Relaxed surfaces of C9Si9O4Sc2 (P3m1)

Miller indices refer to the conventional cell with roughly a = 3.1 Å, c = 30.4 Å. A slab's termination, or an adsorbate's site, needn't be the most stable one. Unless it was free, the lattice is the bulk crystal's, which may come from another functional.

A (0001) slab (9 C, 4 O, 2 Sc and 9 Si atoms), relaxed in r2SCAN+rVV10 with the first 16 atoms held:
24
Lattice="3.1073 0 0 -1.5537 2.691 0 0 0 42.9099" pbc="T T F"
C 0 0 11.842
Si 0 0 13.733
C 0 1.794 14.355
Si 0 1.794 16.241
C 1.554 0.897 16.862
Si 1.554 0.897 18.746
C 0 0 19.388
C 0 0 21.016
Si 0 1.794 21.658
C 0 1.794 23.542
Si 1.554 0.897 24.162
C 1.554 0.897 26.048
Si 0 0 26.67
C 0 0 28.555
Si 0 1.794 29.177
C 0 1.794 31.068
O 0 0 7.432
Sc 0 1.794 8.229
O 1.554 0.897 9.589
Si 1.554 0.897 11.237
Si 1.554 0.897 31.673
O 1.554 0.897 33.321
Sc 0 0 34.681
O 0 1.794 35.478

A (0001) slab (18 C, 8 O, 4 Sc and 18 Si atoms), relaxed in r2SCAN+rVV10 with the first 26 atoms held:
48
Lattice="3.1073 0 0 -1.5537 2.691 0 0 0 73.1659" pbc="T T F"
C 0 0 21.016
Si 0 1.794 21.658
C 0 1.794 23.542
Si 1.554 0.897 24.162
C 1.554 0.897 26.048
Si 0 0 26.67
C 0 0 28.555
Si 0 1.794 29.177
C 0 1.794 31.068
Si 1.554 0.897 31.674
O 1.554 0.897 33.322
Sc 0 0 34.681
O 0 1.794 35.46
O 0 0 37.706
Sc 0 1.794 38.485
O 1.554 0.897 39.844
Si 1.554 0.897 41.492
C 0 0 42.098
Si 0 0 43.989
C 0 1.794 44.611
Si 0 1.794 46.497
C 1.554 0.897 47.118
Si 1.554 0.897 49.002
C 0 0 49.644
C 0 0 51.272
Si 0 1.794 51.914
O 0 0 7.432
Sc 0 1.794 8.229
O 1.554 0.897 9.589
Si 1.554 0.897 11.237
C 0 0 11.842
Si 0 0 13.733
C 0 1.794 14.355
Si 0 1.794 16.241
C 1.554 0.897 16.862
Si 1.554 0.897 18.746
C 0 0 19.388
C 0 1.794 53.798
Si 1.554 0.897 54.418
C 1.554 0.897 56.304
Si 0 0 56.926
C 0 0 58.811
Si 0 1.794 59.433
C 0 1.794 61.324
Si 1.554 0.897 61.929
O 1.554 0.897 63.577
Sc 0 0 64.937
O 0 1.794 65.734
